Relaxed structures from a DFT study of these cases:
- an O vacancy near the interface of amorphous HfO2 on amorphous InGaZnO4
- an O vacancy with added S near the interface of amorphous HfO2 on amorphous InGaZnO4

They can include metastable forms and reference structures, such as a clean host or a free molecule. Learned potentials proposed many of the starting structures, and made any amorphous part.

A periodic cell (Ga20Hf40In20O159SZn20), relaxed in r2SCAN:
260
Lattice="11 0 0 0 11 0 0 0 26.3517" pbc="T T T"
O 7.853 1.042 0.055
O 6.054 8.385 0.108
In 1.727 9.296 0.238
O 4.384 5.698 0.443
O 5.177 0.068 0.454
Ga 0.867 4.341 0.709
O 3.443 8.253 0.674
In 9.506 2.173 0.884
O 10.369 5.59 0.885
Zn 5.251 2.01 0.997
O 0.211 7.954 1.117
O 7.614 9.782 1.535
Zn 6.975 7.495 1.606
O 7.176 5.42 1.712
In 4.847 9.56 1.827
O 0.742 10.29 1.836
In 1.874 1.04 1.899
In 9.689 9.572 1.853
O 0.757 2.847 1.972
O 1.845 5.371 1.972
Zn 7.274 0.597 2.092
O 3.659 2.145 2.171
Ga 8.993 5.509 2.237
In 3.647 6.595 2.226
O 8.789 7.458 2.293
O 6.625 2.416 2.364
Ga 0.653 6.767 2.472
O 9.266 0.845 2.626
O 9.22 3.656 2.637
O 5.368 7.747 2.796
O 3.198 10.445 2.812
Zn 2.946 3.764 2.869
Zn 6.205 4.202 2.948
O 1.982 7.827 3.13
O 5.837 10.857 3.405
O 4.496 4.867 3.453
O 10.455 5.926 3.633
Ga 1.609 9.62 3.562
Zn 4.223 0.94 3.698
In 0.101 3.841 3.779
Zn 8.156 2.466 3.876
O 10.335 9.297 3.909
O 1.224 0.637 4.073
O 7.66 5.996 4.55
In 9.123 7.609 4.509
In 10.19 0.383 4.576
O 1.992 3.987 4.559
In 5.804 7.194 4.78
O 3.689 6.833 4.92
Ga 6.821 10.383 4.856
O 6.765 3.307 5.022
O 7.299 8.663 4.982
O 8.155 0.689 5.212
O 10.179 2.638 5.176
O 3.758 1.735 5.38
O 2.085 9.461 5.408
In 3.633 4.816 5.521
Ga 7.268 4.829 5.934
In 2.031 0.631 6.068
Zn 5.449 2.161 6.052
Ga 2.994 8.021 6.093
O 5.623 5.607 6.336
O 5.973 0.064 6.361
O 9.928 7.532 6.445
O 10.96 10.739 6.459
O 4.737 8.473 6.728
Zn 0.404 8.803 6.756
Ga 10.644 3.069 6.92
Ga 7.757 0.968 7.079
O 1.817 7.43 7.345
O 0.125 4.773 7.384
O 8.408 4.872 7.372
O 3.263 4.495 7.535
Ga 9.814 6.095 7.538
Ga 4.85 10.141 7.497
O 1.021 1.932 7.56
O 9.219 2.147 7.732
O 6.497 2.242 7.68
O 3.125 10.738 7.703
Zn 5.454 6.951 7.77
O 8.45 10.575 8.06
Zn 1.749 5.646 8.161
In 10.418 0.386 8.394
O 7.087 7.3 8.68
O 0.628 9.56 8.797
In 7.879 3.411 8.969
Ga 4.384 4.464 9.041
Zn 2.045 2.295 9.115
O 5.668 10.452 9.115
O 4.432 6.373 9.319
O 10.299 6.729 9.267
In 7.523 9.178 9.252
Ga 2.389 10.02 9.279
Zn 5.556 1.436 9.358
O 3.977 2.675 9.479
O 6.179 4.499 9.585
Ga 10.885 8.385 10.031
O 3.654 8.924 10.023
O 2.131 5.588 10.118
O 7.341 1.741 10.223
O 2.251 0.504 10.301
O 10.248 0.965 10.346
O 9.184 3.949 10.506
In 6.319 6.463 10.555
Ga 3.102 7.166 10.565
O 9.288 9.19 10.559
Ga 9.676 5.7 10.702
O 1.377 2.803 10.887
O 1.345 8.029 11.095
O 6.515 8.853 11.127
Ga 4.968 9.948 11.075
In 8.561 0.421 11.312
O 8.247 6.594 11.334
O 5.133 0.891 11.411
In 3.356 1.975 11.548
Zn 0.731 0.702 11.584
Ga 1.608 4.486 11.585
Zn 6.386 2.449 11.829
O 4.508 6.856 11.917
O 3.419 4.058 12.005
O 10.921 5.267 11.982
In 9.597 3.264 12.488
In 8.523 8.352 12.457
O 0.367 10.06 12.616
S 6.48 4.464 12.832
O 4.317 9.587 12.775
O 7.947 1.901 12.919
Ga 4.397 5.277 12.859
Ga 1.018 8.383 12.97
O 8.27 10.39 13.061
O 10.739 1.654 13.182
O 2.629 1.118 13.313
O 1.981 6.744 13.433
O 10.345 7.555 13.442
Zn 5.494 8.257 13.422
O 1.263 4.001 13.605
O 7.213 7.668 13.87
Zn 10.207 10.752 13.926
Hf 0.161 5.744 14.118
Zn 3.251 10.407 14.104
O 9.53 4.464 14.17
Hf 1.371 2.211 14.423
Hf 7.429 0.929 14.695
O 4.219 5.492 14.722
O 1.881 8.892 14.741
O 5.673 2.3 15.112
Hf 2.961 7.144 15.236
Zn 8.268 7.014 15.277
O 4.702 8.203 15.291
Hf 5.684 4.294 15.437
O 0.643 0.318 15.534
O 8.952 10.861 15.472
O 6.039 10.825 15.719
O 8.408 2.348 15.768
O 1.503 5.751 15.811
O 2.834 2.633 15.863
O 7.281 5.354 15.932
O 9.978 6.168 15.944
O 0.09 2.777 15.988
O 3.334 10.754 16.036
Hf 9.22 4.211 16.236
Hf 4.486 1.304 16.513
Hf 10.008 1.131 16.613
O 7.655 8.242 16.732
Hf 5.824 9.033 16.736
Hf 1.368 9.773 16.669
O 2.449 7.851 17.139
O 10.837 8.319 17.135
O 5.308 4.195 17.356
Hf 1.735 3.348 17.488
Hf 0.602 6.477 17.497
O 10.867 4.409 17.604
O 5.207 7.353 17.866
O 10.46 10.621 17.907
O 5.796 1.42 18.045
O 8.311 4.522 18.03
Hf 6.734 5.973 18.196
Hf 9.078 8.814 18.16
O 9.339 2.019 18.322
O 3.417 2.246 18.274
O 2.267 10.28 18.34
O 2.096 5.155 18.543
O 5.106 9.858 18.512
O 7.956 10.423 18.609
O 0.981 2.022 18.715
Hf 3.548 8.479 19.005
O 8.11 7.179 19.089
Hf 5.162 3.147 19.18
Hf 9.846 3.826 19.324
O 10.58 6.088 19.337
O 1.628 7.755 19.641
Hf 9.63 0.493 19.674
Hf 2.519 0.83 19.69
O 5.835 5.177 19.732
Hf 6.288 0.221 19.764
O 9.961 8.813 20.011
O 6.81 2.436 20.163
O 4.517 1.244 20.376
Hf 1.399 5.761 20.397
O 0.467 0.147 20.615
O 8.627 4.796 20.568
O 4.242 7.528 20.622
O 2.976 9.881 20.602
O 0.45 4.036 20.75
O 9.646 2.257 20.803
O 4.1 3.799 20.806
Hf 9.253 6.729 20.899
O 8.089 0.176 20.962
Hf 0.779 9.1 21.042
O 2.242 1.956 21.412
O 5.957 9.898 21.433
Hf 4.663 5.675 21.62
Hf 7.528 3.496 21.711
O 0.17 7.009 21.751
O 7.85 7.818 21.825
Hf 0.363 2.251 21.897
O 2.546 5.923 22.015
Hf 4.1 2.305 22.336
O 6.517 5.165 22.294
Hf 4.162 9.197 22.257
Hf 7.882 9.762 22.405
O 2.064 8.675 22.601
O 10.047 9.524 22.575
O 4.008 0.188 22.838
O 6.14 2.394 22.861
O 8.978 5.696 22.877
O 5.072 7.36 23.076
O 4.145 4.267 23.227
O 8.675 2.919 23.277
O 0.579 0.809 23.454
O 0.391 3.4 23.53
Hf 1.518 6.953 23.477
Hf 7.247 6.704 23.551
O 8.5 0.103 24.017
O 7.249 8.738 24.119
O 3.243 2.088 24.294
Hf 9.665 4.431 24.364
Hf 10.378 10.407 24.379
O 3.949 9.238 24.506
O 6.103 0.29 24.553
Hf 7.274 1.994 24.588
O 0.089 6.012 24.623
O 2.945 6.325 24.715
Hf 4.105 0.215 24.87
O 5.888 5.824 24.883
O 0.599 8.616 24.885
Hf 1.182 2.048 25.01
Hf 3.998 4.339 25.195
O 8.473 6.312 25.279
Hf 4.58 7.401 25.326
O 8.229 3.588 25.645
O 5.562 3.039 25.715
Hf 7.251 10.019 25.794
O 10.769 0.801 25.922
O 10.733 3.34 25.921
Hf 10.136 7.266 25.88
O 9.286 9.243 25.912
O 2.254 3.674 26.006
O 2.36 0.366 26.103
Zn 6.858 4.844 26.257

A periodic cell (Ga20Hf40In20O159SZn20, charge +2), relaxed in r2SCAN:
260
Lattice="11 0 0 0 11 0 0 0 26.3517" pbc="T T T"
O 7.905 1.017 0.079
O 6.071 8.361 0.13
In 1.74 9.275 0.261
O 4.391 5.672 0.429
O 5.218 0.045 0.481
Ga 0.852 4.311 0.725
O 3.458 8.235 0.675
O 10.335 5.539 0.794
In 9.548 2.104 0.934
Zn 5.248 1.991 1.016
O 0.218 7.894 1.139
O 7.649 9.754 1.548
Zn 6.956 7.448 1.623
O 7.172 5.391 1.693
In 4.857 9.536 1.845
In 1.892 1.006 1.927
In 9.701 9.482 1.879
O 0.754 10.241 1.878
O 0.761 2.808 1.988
O 1.822 5.343 1.998
Zn 7.276 0.563 2.099
O 3.663 2.129 2.206
Ga 9.004 5.475 2.174
In 3.648 6.554 2.188
O 8.765 7.405 2.323
O 6.622 2.384 2.385
Ga 0.679 6.765 2.534
O 9.23 3.641 2.613
O 9.25 0.854 2.703
O 5.338 7.707 2.818
O 3.223 10.436 2.846
Zn 2.94 3.752 2.883
Zn 6.211 4.172 2.941
O 2.035 7.797 3.164
O 5.853 10.825 3.429
O 4.51 4.843 3.476
O 10.449 5.896 3.625
Ga 1.652 9.594 3.578
Zn 4.263 0.947 3.721
In 0.089 3.812 3.776
Zn 8.185 2.427 3.861
O 10.303 9.234 3.945
O 1.223 0.604 4.093
In 9.073 7.543 4.527
In 10.194 0.321 4.602
O 1.974 3.929 4.588
O 7.587 5.932 4.608
In 5.744 7.088 4.781
Ga 6.82 10.305 4.876
O 3.653 6.696 5.043
O 7.242 8.572 5.018
O 6.808 3.206 5.052
O 10.143 2.636 5.181
O 8.18 0.569 5.272
O 3.776 1.77 5.414
O 2.073 9.419 5.428
In 3.641 4.654 5.562
Ga 7.248 4.733 5.972
In 2.033 0.611 6.062
Zn 5.518 2.06 6.061
Ga 2.957 7.968 6.112
O 5.964 0.011 6.373
O 5.569 5.415 6.442
O 9.907 7.49 6.466
O 10.974 10.738 6.51
O 4.709 8.419 6.723
Zn 0.34 8.804 6.768
Ga 10.626 3.083 6.907
Ga 7.824 0.882 7.105
O 8.404 4.81 7.4
O 1.786 7.468 7.421
O 1.031 1.952 7.525
O 0.1 4.772 7.473
Ga 4.814 10.087 7.479
O 3.181 4.326 7.649
Ga 9.757 6.081 7.585
O 6.566 2.157 7.715
Zn 5.481 6.922 7.722
O 3.102 10.724 7.71
O 9.257 2.113 7.759
Zn 1.754 5.671 8.109
O 8.518 10.549 8.171
In 10.48 0.452 8.463
Zn 2.303 2.69 8.708
O 7.108 7.264 8.675
O 0.535 9.567 8.87
In 7.896 3.324 8.995
Ga 4.534 4.405 9.026
O 5.671 10.34 9.082
Ga 2.336 9.968 9.248
O 4.407 6.301 9.259
O 10.127 6.779 9.348
In 7.497 9.155 9.277
Zn 5.696 1.291 9.355
O 4.156 2.584 9.399
O 6.273 4.51 9.649
O 3.635 8.83 9.879
O 2.087 5.622 10.101
Ga 10.808 8.401 10.118
O 7.449 1.605 10.287
O 2.313 0.315 10.434
O 10.271 1.041 10.456
O 9.221 3.931 10.47
In 6.19 6.528 10.497
Ga 3.059 7.172 10.528
O 1.61 2.841 10.6
Ga 9.537 5.705 10.728
O 9.177 9.125 10.736
Ga 4.86 9.844 11.029
O 1.323 8.078 11.113
O 6.369 8.681 11.097
Ga 1.388 4.457 11.315
In 8.674 0.259 11.43
O 5.162 0.708 11.351
In 3.415 1.865 11.356
Zn 0.815 0.673 11.566
O 8.074 6.399 11.577
Zn 6.477 2.094 11.92
O 4.042 3.994 11.856
O 10.873 5.282 11.93
O 4.295 6.684 11.939
In 9.694 3.132 12.359
O 0.239 10.133 12.617
S 5.488 3.921 12.731
In 8.463 8.396 12.737
O 4.049 9.451 12.658
O 8.103 1.918 12.982
Ga 1.05 8.513 12.961
Ga 3.342 5.474 13.076
O 0.132 1.859 13.15
Zn 7.138 5.726 13.177
O 8.083 10.4 13.209
O 2.875 1.168 13.276
O 1.816 4.223 13.255
O 10.376 7.602 13.312
Zn 5.245 8.117 13.295
O 2.005 6.839 13.449
O 6.958 7.503 13.783
O 9.706 4.378 14.005
Hf 0.079 5.861 14.059
Zn 3.371 10.445 14.136
Zn 10.704 -0.001 14.163
Hf 1.751 2.387 14.372
O 7.075 4.499 14.549
Hf 7.74 0.962 14.846
O 4.026 5.56 14.801
O 1.748 8.988 14.769
O 4.638 8.189 15.191
O 5.979 2.264 15.366
Hf 2.861 7.325 15.416
O 9.412 0.137 15.532
O 1.038 0.576 15.619
O 3.386 2.727 15.643
Hf 5.326 4.18 15.61
O 9.806 6.215 15.67
O 8.794 2.494 15.811
Hf 8.66 4.508 15.823
O 1.351 5.885 15.752
O 6.426 10.834 15.876
O 0.767 3.11 16.003
O 3.804 10.597 16.011
Hf 4.76 1.224 16.626
Hf 5.602 9.174 16.667
Hf 10.426 1.611 16.786
Hf 1.16 9.802 16.817
O 6.906 5.045 16.925
O 7.314 8.2 17.047
O 2.379 8.088 17.188
O 10.675 8.253 17.192
Hf 0.087 6.239 17.304
Hf 2.284 3.439 17.403
O 4.467 4.107 17.468
O 9.932 4.479 17.474
O 10.596 10.784 17.83
O 4.87 7.507 17.868
O 5.984 1.583 18.156
O 3.422 1.949 18.243
Hf 8.938 8.849 18.165
Hf 6.523 6.463 18.278
O 9.318 1.981 18.437
O 1.776 5.178 18.355
O 2.235 10.362 18.352
O 0.878 2.409 18.491
O 5.077 10.05 18.492
O 7.973 10.511 18.662
Hf 3.469 8.623 19.037
O 8.177 7.212 19.201
Hf 5.202 3.226 19.252
Hf 10.176 3.659 19.344
O 10.591 6.084 19.336
Hf 9.67 0.411 19.719
O 5.734 5.301 19.667
Hf 6.372 0.318 19.834
Hf 2.617 0.79 19.803
O 1.653 7.884 19.777
O 9.966 9.152 19.938
O 8.636 4.634 20.239
O 6.842 2.541 20.274
Hf 1.407 5.882 20.312
O 4.592 1.325 20.435
O 0.593 0.218 20.615
O 4.276 7.609 20.628
O 3.107 9.99 20.638
O 4.062 3.841 20.79
O 0.553 4.083 20.825
O 9.791 2.211 20.856
Hf 9.249 6.485 20.909
O 8.125 0.227 21.047
Hf 0.702 9.168 21.119
O 2.316 1.994 21.449
O 6.034 9.876 21.453
Hf 4.66 5.725 21.584
O 0.12 7 21.72
Hf 7.698 3.55 21.774
O 8.028 7.752 21.883
Hf 0.451 2.249 21.99
O 2.553 5.96 21.955
O 6.536 5.197 22.192
Hf 4.224 9.207 22.278
Hf 4.18 2.35 22.371
Hf 7.934 9.722 22.416
O 2.092 8.689 22.592
O 10.129 9.538 22.584
O 8.942 5.353 22.706
O 4.079 0.219 22.862
O 6.234 2.473 22.915
O 5.111 7.343 23.07
O 4.174 4.294 23.215
O 8.82 2.784 23.326
Hf 1.556 6.945 23.436
O 0.643 0.783 23.504
Hf 7.238 6.665 23.528
O 0.496 3.392 23.609
O 8.532 0.032 24.049
O 7.227 8.712 24.105
O 3.303 2.116 24.337
Hf 9.708 4.374 24.402
Hf 10.418 10.388 24.43
O 0.109 5.996 24.546
O 4.008 9.235 24.505
O 6.145 0.29 24.581
Hf 7.355 1.962 24.589
O 2.965 6.327 24.697
Hf 4.154 0.213 24.889
O 5.917 5.812 24.885
O 0.632 8.6 24.904
Hf 1.235 2.014 25.066
O 8.561 6.298 25.099
Hf 3.985 4.313 25.185
Hf 4.607 7.388 25.32
O 8.214 3.601 25.62
O 5.556 3.054 25.767
Hf 10.181 7.236 25.838
Hf 7.277 9.988 25.801
O 10.732 3.259 25.948
O 9.302 9.184 25.914
O 10.823 0.731 25.973
O 2.252 3.67 26.04
O 2.408 0.347 26.137
Zn 6.77 4.737 26.278

A periodic cell (Ga20Hf40In20O159SZn20, charge +3, net moment 1 μB), relaxed in r2SCAN:
260
Lattice="11 0 0 0 11 0 0 0 26.3517" pbc="T T T"
O 7.885 0.965 0.14
O 6.093 8.351 0.155
In 1.747 9.261 0.248
O 4.402 5.672 0.435
O 5.226 0.046 0.479
Ga 0.87 4.32 0.729
O 3.467 8.227 0.673
O 10.336 5.538 0.803
In 9.543 2.14 0.928
Zn 5.213 2.006 0.997
O 0.218 7.894 1.138
Zn 6.925 7.379 1.634
O 7.623 9.788 1.588
O 7.172 5.353 1.718
In 4.851 9.523 1.826
In 1.888 1.012 1.916
In 9.724 9.496 1.86
O 0.784 10.233 1.88
Zn 7.254 0.591 2.047
O 0.766 2.815 1.994
O 1.822 5.348 2.012
O 3.661 2.129 2.196
Ga 9.012 5.476 2.18
In 3.658 6.538 2.203
O 6.652 2.379 2.332
O 8.742 7.424 2.28
Ga 0.686 6.777 2.536
O 9.235 3.639 2.626
O 9.232 0.831 2.678
O 5.338 7.712 2.826
Zn 2.939 3.744 2.896
O 3.259 10.444 2.858
Zn 6.246 4.15 3.024
O 2.046 7.805 3.154
O 5.908 10.888 3.375
O 4.515 4.816 3.476
O 10.431 5.918 3.611
Ga 1.69 9.601 3.574
Zn 4.268 0.958 3.715
In 0.096 3.828 3.779
Zn 8.252 2.421 3.92
O 10.275 9.235 3.923
O 1.23 0.603 4.083
In 9.065 7.557 4.526
In 10.206 0.301 4.598
O 1.972 3.935 4.594
O 7.579 5.957 4.599
In 5.736 7.123 4.809
Ga 6.84 10.337 4.852
O 6.795 3.244 4.996
O 3.644 6.695 5.016
O 7.243 8.604 4.985
O 10.136 2.639 5.17
O 8.189 0.606 5.258
O 3.779 1.786 5.394
O 2.09 9.427 5.417
In 3.639 4.662 5.571
Ga 7.246 4.755 5.966
In 2.039 0.612 6.06
Zn 5.516 2.074 6.055
Ga 2.953 7.963 6.099
O 5.949 0.022 6.328
O 5.569 5.437 6.428
O 9.902 7.493 6.46
O 10.98 10.732 6.501
O 4.72 8.409 6.694
Zn 0.338 8.798 6.792
Ga 10.626 3.084 6.904
Ga 7.834 0.889 7.105
O 8.408 4.805 7.383
O 1.787 7.462 7.406
O 1.034 1.953 7.51
O 0.1 4.776 7.457
Ga 4.823 10.083 7.452
O 3.184 4.33 7.649
Ga 9.756 6.083 7.583
O 6.572 2.165 7.687
Zn 5.476 6.924 7.738
O 3.11 10.716 7.695
O 9.262 2.114 7.755
Zn 1.751 5.67 8.115
O 8.526 10.538 8.141
In 10.483 0.448 8.46
Zn 2.3 2.682 8.711
O 7.112 7.264 8.671
O 0.542 9.561 8.859
In 7.894 3.326 8.995
Ga 4.525 4.406 9.044
O 5.684 10.341 9.047
Ga 2.344 9.971 9.242
Zn 5.69 1.287 9.343
O 4.406 6.304 9.265
O 10.132 6.779 9.343
In 7.502 9.157 9.271
O 4.157 2.579 9.392
O 6.273 4.515 9.638
O 3.642 8.835 9.876
O 2.087 5.627 10.1
Ga 10.811 8.403 10.118
O 7.445 1.6 10.269
O 2.303 0.33 10.411
O 10.272 1.035 10.448
O 9.223 3.931 10.465
In 6.193 6.533 10.5
Ga 3.059 7.178 10.534
O 1.611 2.846 10.596
Ga 9.539 5.706 10.726
O 9.18 9.128 10.728
Ga 4.859 9.841 11.036
O 1.329 8.084 11.112
O 6.371 8.689 11.087
O 5.159 0.703 11.335
Ga 1.39 4.459 11.315
In 8.675 0.262 11.429
In 3.413 1.864 11.355
Zn 0.814 0.672 11.565
O 8.077 6.402 11.575
O 4.043 3.999 11.837
Zn 6.476 2.092 11.907
O 10.873 5.28 11.931
O 4.296 6.689 11.941
In 9.694 3.136 12.36
O 0.243 10.132 12.616
S 5.488 3.921 12.716
In 8.466 8.398 12.737
O 4.047 9.45 12.663
O 8.101 1.919 12.972
Ga 1.053 8.513 12.963
O 0.131 1.858 13.148
Ga 3.345 5.474 13.075
Zn 7.138 5.728 13.176
O 8.083 10.402 13.206
O 2.871 1.167 13.274
O 1.821 4.221 13.253
O 10.377 7.603 13.309
Zn 5.244 8.118 13.303
O 2.006 6.839 13.45
O 6.959 7.506 13.779
O 9.71 4.377 14.009
Hf 0.079 5.862 14.059
Zn 3.366 10.445 14.142
Zn 10.701 10.996 14.161
Hf 1.748 2.388 14.371
O 7.075 4.502 14.549
Hf 7.737 0.962 14.842
O 4.028 5.56 14.799
O 1.749 8.986 14.775
O 4.64 8.187 15.2
O 5.978 2.265 15.361
Hf 2.861 7.322 15.418
O 9.409 0.135 15.53
O 1.032 0.568 15.623
O 3.382 2.723 15.645
Hf 5.328 4.183 15.607
O 9.806 6.215 15.671
O 8.79 2.491 15.813
Hf 8.659 4.507 15.822
O 1.352 5.882 15.754
O 6.427 10.837 15.882
O 0.764 3.099 16.01
O 3.808 10.597 16.017
Hf 4.761 1.228 16.622
Hf 5.6 9.177 16.672
Hf 10.419 1.601 16.782
Hf 1.155 9.796 16.818
O 6.904 5.046 16.927
O 7.314 8.204 17.056
O 2.378 8.085 17.193
O 10.673 8.251 17.197
Hf 0.086 6.238 17.301
Hf 2.282 3.433 17.404
O 4.466 4.105 17.466
O 9.931 4.48 17.478
O 10.584 10.777 17.837
O 4.869 7.51 17.878
O 5.984 1.583 18.161
O 3.424 1.948 18.245
Hf 8.94 8.852 18.169
Hf 6.525 6.467 18.277
O 9.322 1.983 18.443
O 1.775 5.173 18.36
O 2.228 10.359 18.357
O 0.887 2.402 18.511
O 5.074 10.049 18.507
O 7.969 10.512 18.675
Hf 3.465 8.625 19.035
Hf 5.197 3.227 19.246
O 8.181 7.213 19.206
Hf 10.18 3.659 19.341
O 10.595 6.082 19.341
Hf 9.662 0.414 19.726
O 5.729 5.305 19.67
Hf 6.362 0.314 19.832
Hf 2.604 0.795 19.796
O 1.652 7.88 19.785
O 9.967 9.15 19.952
O 8.638 4.636 20.242
O 6.83 2.537 20.286
Hf 1.409 5.875 20.308
O 4.582 1.319 20.439
O 0.581 0.228 20.628
O 4.273 7.616 20.641
O 3.08 9.986 20.648
O 4.056 3.839 20.787
O 0.552 4.079 20.831
O 9.769 2.223 20.872
Hf 9.252 6.488 20.906
O 8.118 0.226 21.06
Hf 0.711 9.171 21.119
O 2.312 1.99 21.457
O 6.03 9.869 21.464
Hf 4.662 5.721 21.576
O 0.121 7.001 21.729
Hf 7.713 3.542 21.764
O 8.025 7.748 21.89
Hf 0.444 2.248 21.985
O 2.554 5.954 21.957
O 6.538 5.183 22.191
Hf 4.221 9.195 22.271
Hf 4.171 2.347 22.36
Hf 7.934 9.717 22.414
O 2.087 8.683 22.611
O 10.117 9.55 22.601
O 8.945 5.352 22.716
O 4.069 0.213 22.863
O 6.235 2.464 22.928
O 5.119 7.33 23.079
O 4.177 4.289 23.211
O 8.799 2.791 23.351
Hf 1.551 6.934 23.426
O 0.633 0.784 23.517
Hf 7.24 6.644 23.521
O 0.486 3.391 23.61
O 8.516 0.033 24.085
O 7.233 8.698 24.115
O 3.301 2.117 24.337
Hf 9.709 4.367 24.413
Hf 10.417 10.395 24.439
O 4.018 9.226 24.512
O 6.137 0.281 24.578
Hf 7.324 1.963 24.583
O 0.105 5.998 24.56
O 2.971 6.322 24.699
Hf 4.141 0.208 24.877
O 5.923 5.792 24.894
O 0.607 8.608 24.915
Hf 1.235 2.023 25.065
O 8.551 6.263 25.117
Hf 3.992 4.313 25.176
Hf 4.609 7.372 25.316
O 8.243 3.541 25.684
O 5.572 3.043 25.751
Hf 10.166 7.228 25.849
Hf 7.259 9.969 25.773
O 10.807 0.752 25.99
O 10.755 3.278 25.952
O 2.27 3.669 26.049
O 9.283 9.191 25.96
O 2.402 0.34 26.133
Zn 6.789 4.718 26.283
